Relaxed point defects in Cu7Ge3 (C2/m)

Each is one defect in a periodic cell, named by the atoms that it adds and removes. Nearby atoms may have rearranged, and its site needn't be the most stable one. Unless it was free, the lattice is the bulk crystal's, which may come from another functional.

One Cu vacancy (Cu41Ge18), relaxed in r2SCAN:
59
Lattice="5.5969 -5.5285 5.2059 11.1938 0 10.4117 -2.2385 0 10.2892" pbc="T T T"
Cu -0.003 0 0.033
Ge -0.541 0 2.566
Ge 3.057 -1.765 4.498
Cu -1.094 0 5.128
Cu 5.57 -1.839 5.193
Ge 1.371 0 5.759
Cu 3.981 -3.635 6.143
Cu 4.01 0 6.173
Cu 6.524 -3.682 6.78
Cu 6.532 0 6.78
Cu 2.452 -1.839 7.226
Ge -1.675 0 7.724
Ge 5.028 -1.847 7.77
Cu 0.896 0 8.312
Cu 7.607 -1.867 8.355
Cu 3.528 -3.688 8.766
Cu 3.532 0 8.776
Cu 6.053 -3.704 9.354
Cu 6.053 0 9.357
Ge 8.654 -3.763 9.704
Ge 1.994 -1.838 9.719
Ge 8.721 0 9.757
Cu 11.167 -3.69 10.399
Cu 4.483 -1.843 10.351
Ge 6.959 -1.853 10.997
Ge 0.217 0 11.051
Cu 2.921 -3.696 11.337
Cu 9.578 -1.894 11.349
Cu 2.905 0 11.348
Cu 5.432 -3.691 11.933
Cu 5.448 0 11.928
Cu 12.12 -1.847 11.986
Cu 1.343 -1.855 12.333
Cu 8.049 -3.69 12.432
Cu 8.107 0 12.397
Ge 3.921 -1.844 12.924
Ge 10.625 -3.681 12.976
Cu 6.49 -1.837 13.507
Cu 13.204 -3.661 13.56
Cu 2.409 -3.689 13.917
Cu 2.406 0 13.9
Cu 9.125 -1.84 13.972
Cu 4.929 -3.701 14.519
Cu 4.923 0 14.511
Cu 11.65 -1.824 14.56
Ge 7.591 -3.69 14.925
Ge 7.608 0 14.915
Cu 10.08 -3.686 15.557
Ge 5.82 -1.845 16.137
Ge 12.556 -3.675 16.203
Cu 8.517 -1.833 16.543
Cu 11.029 -1.837 17.139
Cu 6.94 -3.674 17.539
Cu 6.925 0 17.548
Ge 9.518 -3.685 18.13
Cu 12.087 -3.691 18.713
Cu 8.006 -1.839 19.123
Cu 10.526 -1.827 19.724
Ge 11.416 -3.683 21.343

One Ge vacancy (Cu42Ge17), relaxed in r2SCAN:
59
Lattice="5.5969 -5.5285 5.2059 11.1938 0 10.4117 -2.2385 0 10.2892" pbc="T T T"
Ge -0.551 0 2.547
Cu 2.007 0 3.105
Ge 3.091 -1.837 4.547
Cu -1.124 0 5.171
Ge 1.339 0 5.877
Cu 4.019 -3.684 6.17
Cu 4 0 6.169
Cu 6.555 -3.729 6.75
Cu 6.545 0 6.772
Cu 2.449 -1.84 7.224
Ge -1.642 0 7.735
Ge 5.047 -1.859 7.761
Cu 7.612 -1.847 8.334
Cu 3.569 0 8.745
Cu 3.523 -3.666 8.768
Cu 6.045 -3.702 9.364
Cu 6.077 0 9.369
Ge 1.86 -1.682 9.676
Ge 8.747 0 9.745
Ge 8.688 -3.691 9.753
Cu 4.442 -1.832 10.327
Cu -2.183 0 10.276
Cu 0.324 0 10.858
Ge 6.948 -1.852 10.989
Cu 2.861 -3.631 11.272
Cu 2.899 0 11.319
Cu 9.616 -1.844 11.376
Cu 5.403 -3.679 11.915
Cu 5.418 0 11.918
Cu 12.152 -1.799 11.956
Cu 1.317 -1.824 12.317
Cu 8.046 -3.688 12.43
Cu 8.048 0 12.406
Ge 3.911 -1.85 12.905
Ge 10.643 -3.669 12.967
Cu 13.209 -3.681 13.539
Cu 6.487 -1.873 13.511
Cu 2.404 -3.675 13.888
Cu 2.378 0 13.87
Cu 9.12 -1.862 13.974
Cu 4.929 -3.728 14.499
Cu 4.918 0 14.496
Cu 11.642 -1.825 14.57
Ge 7.457 -3.845 14.882
Ge 7.613 0 14.904
Cu 10.039 -3.695 15.532
Cu 3.343 -1.84 15.472
Ge 5.824 -1.864 16.121
Ge 12.545 -3.675 16.194
Cu 8.458 -1.897 16.477
Cu 11 -1.849 17.121
Cu 6.914 -3.704 17.523
Cu 6.995 0 17.526
Ge 9.507 -3.677 18.111
Cu 12.084 -3.654 18.717
Cu 8.001 -1.852 19.094
Cu 10.526 -1.8 19.705
Cu 8.94 -3.688 20.678
Ge 11.421 -3.663 21.327
